Relaxed surfaces of ErPdIn (P-62m)

Miller indices refer to the conventional cell with roughly a = 7.6 Å, c = 3.8 Å. A slab's termination, or an adsorbate's site, needn't be the most stable one. Unless it was free, the lattice is the bulk crystal's, which may come from another functional.

A (11-21) slab (12 Er, 12 In and 12 Pd atoms), relaxed in r2SCAN with the first 18 atoms held:
36
Lattice="8.5256 0 0 -1.7797 8.3378 0 0 0 24.6628" pbc="T T F"
Pd 5.918 0.29 10.321
Pd -0.952 5.848 10.321
Er 6.107 3.259 10.57
Er 1.913 6.652 10.57
In 3.381 1.425 11.021
In 0.688 3.604 11.021
Er 0.258 0.318 11.162
In 5.036 6.225 11.601
Pd 3.311 4.092 11.661
Pd 7.574 2.336 13.002
Pd 0.703 7.894 13.002
Er 5.348 0.361 13.251
Er -0.764 5.306 13.251
In 5.036 3.471 13.702
In 2.343 5.65 13.702
Er 1.913 2.364 13.843
Pd 4.966 6.138 14.342
In 6.692 8.271 14.281
Pd 5.968 3.633 7.896
Pd 2.308 6.595 7.896
Er 4.397 1.124 8.084
Er 0.182 4.535 8.084
In 7.633 1.426 8.19
In -0.198 7.762 8.19
Er 5.293 6.543 8.592
In 3.355 4.146 8.76
Pd 1.646 2.035 8.952
Pd 4.146 1.612 15.704
Pd 0.711 4.392 15.704
Er 7.076 2.406 15.872
Er 0.876 7.422 15.872
Er 3.578 4.423 16.364
In 6.709 5.543 16.516
In 4.02 7.718 16.516
Pd 6.69 8.268 16.93
In 1.615 1.997 17.018

A (30-32) slab (24 Er, 24 In and 24 Pd atoms), relaxed in r2SCAN:
72
Lattice="7.6532 0 0 0 17.3993 0 0 0 25.9295" pbc="T T F"
In 0.945 17.226 7.571
Er 2.308 14.299 7.892
Pd 0.147 2.298 8.06
Er 2.983 2.367 8.104
In 0.837 4.96 8.141
In 1.909 11.034 8.058
Pd 3.648 16.914 8.087
Pd 3.63 5.287 8.249
Er 2.184 7.792 8.566
In 4.726 9.838 8.978
In 5.694 3.657 9.163
Er 6.012 6.889 9.217
Pd 3.908 12.418 9.347
In 5.074 14.88 9.324
Pd 7.597 9.411 9.443
Er 6.919 12.239 9.413
Pd 0.149 15.225 9.378
Er 6.14 0.403 9.67
Er 2.384 16.8 10.505
In 1.043 2.338 10.606
Pd 3.872 1.969 10.749
Pd 7.609 4.822 10.806
In 1.828 13.464 10.846
Er 3.144 4.85 10.896
Pd 3.793 7.737 10.875
Er 2.251 10.217 11.22
In 0.914 7.341 11.31
Er 6.081 9.355 11.941
In 4.792 12.207 11.904
Pd 3.916 14.771 12.004
Pd 0.042 0.252 12.195
Pd 7.624 11.862 12.203
Er 6.954 14.784 12.152
In 5.715 6.129 12.341
Er 6.127 2.834 12.51
In 4.861 17.323 12.545
Er 2.3 1.85 13.42
In 1.034 4.761 13.385
In 1.889 15.955 13.588
Pd 3.868 4.432 13.734
Pd 3.797 10.221 13.726
Er 3.127 7.299 13.778
Pd 0.089 7.312 13.925
In 0.965 9.876 14.026
Er 2.254 12.728 13.989
In 4.741 14.742 14.619
Er 6.077 11.867 14.709
Er 6.971 17.233 15.034
In 5.654 8.62 15.084
Pd 7.619 14.347 15.055
Pd 3.783 17.261 15.124
Pd 0.046 2.715 15.18
In 4.869 2.346 15.323
Er 6.211 5.283 15.424
Er 2.314 4.282 16.26
Er 3.092 9.844 16.516
Pd 3.77 12.673 16.487
Pd 3.976 6.858 16.551
In 1.248 7.204 16.606
Pd 0.081 9.666 16.583
Er 2.186 15.195 16.713
In 1.867 1.028 16.767
In 0.899 12.246 16.952
Er 6.01 14.291 17.363
Pd 7.457 16.797 17.681
Er 6.81 2.317 17.826
Pd 7.475 5.17 17.842
In 4.664 17.123 17.789
Pd 3.973 2.386 17.87
In 5.735 11.049 17.872
Er 6.134 7.785 18.038
In 4.772 4.858 18.359

A (10-11) slab (12 Er, 12 In and 12 Pd atoms), relaxed in r2SCAN with the first 14 atoms held:
36
Lattice="7.6532 0 0 3.8266 7.6186 0 0 0 28.049" pbc="T T F"
In 1 1.272 11.762
Pd 3.827 0.857 11.998
Er 3.114 3.705 12.542
Pd 7.653 3.705 12.542
Pd 3.827 6.553 13.087
In 8.653 6.138 13.323
Er 6.096 1.359 13.872
In 5.653 4.631 14.177
Er 2.269 0.285 14.481
In 8.653 3.125 15.031
Pd 3.827 2.709 15.266
Er 3.114 5.557 15.811
Pd 7.653 5.557 15.811
Pd 7.653 0.787 16.355
In 5.629 0.769 7.82
Er 6.107 4.139 8.2
In 4.674 7.052 8.483
Pd 7.459 6.653 8.807
Pd 7.684 1.918 9.222
Er 3.019 1.801 9.344
In 8.757 4.35 9.873
Pd 3.909 4.643 9.862
Er 9.948 7.079 10.69
In 5.663 2.705 10.94
Er 6.135 6.02 11.229
In 4.807 0.377 16.558
Er 6.118 3.25 17.08
In 5.65 6.546 17.41
Er 2.274 2.127 17.771
In 8.804 4.972 18.403
Pd 3.937 4.594 18.533
Er 10.688 7.472 18.937
Pd 7.653 7.407 19.079
Pd 7.457 2.709 19.4
In 4.754 2.174 19.869
Er 6.193 5.103 20.082

A (20-21) slab (30 Er, 30 In and 30 Pd atoms), relaxed in r2SCAN with the first 28 atoms held:
90
Lattice="10.725 0 0 5.2637 14.2991 0 0 0 27.706" pbc="T T F"
Pd 11.942 4.561 11.782
Er 9.007 5.107 11.83
Pd 9.212 11.711 11.782
Er 6.276 12.256 11.83
In 5.866 4.381 12.61
In 13.861 11.531 12.61
Pd 1.217 0.465 13.439
Er 3.041 2.829 13.391
Pd 9.212 7.614 13.439
Er 11.036 9.978 13.391
In 10.639 2.993 13.797
In 7.908 10.142 13.797
Er 9.007 0.106 13.853
In 5.866 1.17 13.909
Pd 7.896 3.016 13.853
Er 6.276 7.256 13.853
In 3.136 8.32 13.909
Pd 5.165 10.165 13.853
Pd 3.849 5.566 14.267
Er 11.639 6.112 14.316
Pd 11.843 12.716 14.267
Er 8.908 13.262 14.316
In 8.498 5.386 15.096
In 5.767 12.536 15.096
Pd 3.849 1.47 15.924
Er 5.673 3.834 15.876
Pd 11.843 8.62 15.924
Er 13.667 10.983 15.876
In 8.482 9.333 7.83
Er 8.422 0.823 8.625
Er 5.658 7.931 8.611
In 5.226 1.077 8.724
Pd 3.813 5.713 8.712
In 8.464 6.309 8.674
In 13.252 8.214 8.688
Pd 11.854 12.926 8.724
In 5.752 13.434 8.771
Pd 10.555 8.021 8.937
Pd 2.485 0.877 8.976
Er 8.842 12.429 9.03
Er 11.573 5.278 9.064
Pd 6.516 10.726 9.27
Pd 9.154 3.645 9.397
Er 6.295 4.136 9.431
Er 14.3 11.28 9.427
In 11.18 10.491 9.949
In 3.207 3.321 9.984
Er 11.117 1.797 10.869
Pd 6.546 6.604 10.936
Pd 14.537 13.762 10.929
Er 8.374 8.938 10.979
In 5.235 9.177 11.343
Pd 13.216 9.194 11.346
Pd 5.246 2.042 11.363
In 7.98 1.989 11.365
Er 3.628 6.254 11.386
Er 11.62 13.395 11.399
In 3.256 0.192 11.468
In 11.248 7.34 11.475
In 2.51 4.001 16.23
In 10.508 11.158 16.24
Er 0.926 1.121 16.308
In 8.521 2.208 16.34
Er 8.923 8.275 16.319
Pd 7.795 11.198 16.335
Pd 10.529 4.082 16.373
In 5.768 9.369 16.365
Er 3.59 7.104 16.722
Pd 6.517 6.588 16.779
Pd 14.494 13.75 16.768
Er 11.569 14.263 16.839
In 8.445 13.516 17.724
In 11.203 6.401 17.751
Pd 6.523 2.644 18.301
Er 8.354 4.916 18.287
Er 5.596 12.058 18.266
Pd 3.799 9.686 18.44
Er 3.631 2.244 18.645
Er 11.66 9.41 18.673
Pd 10.635 12.194 18.728
Pd 2.565 4.956 18.775
In 13.282 12.217 18.946
Pd 1.088 0.573 18.979
In 11.144 3.297 19.022
In 5.268 5.086 19.026
Pd 9.129 7.788 18.997
In 8.465 10.52 18.984
Er 8.949 1.031 19.078
Er 6.303 8.171 19.099
In 3.258 7.325 19.868
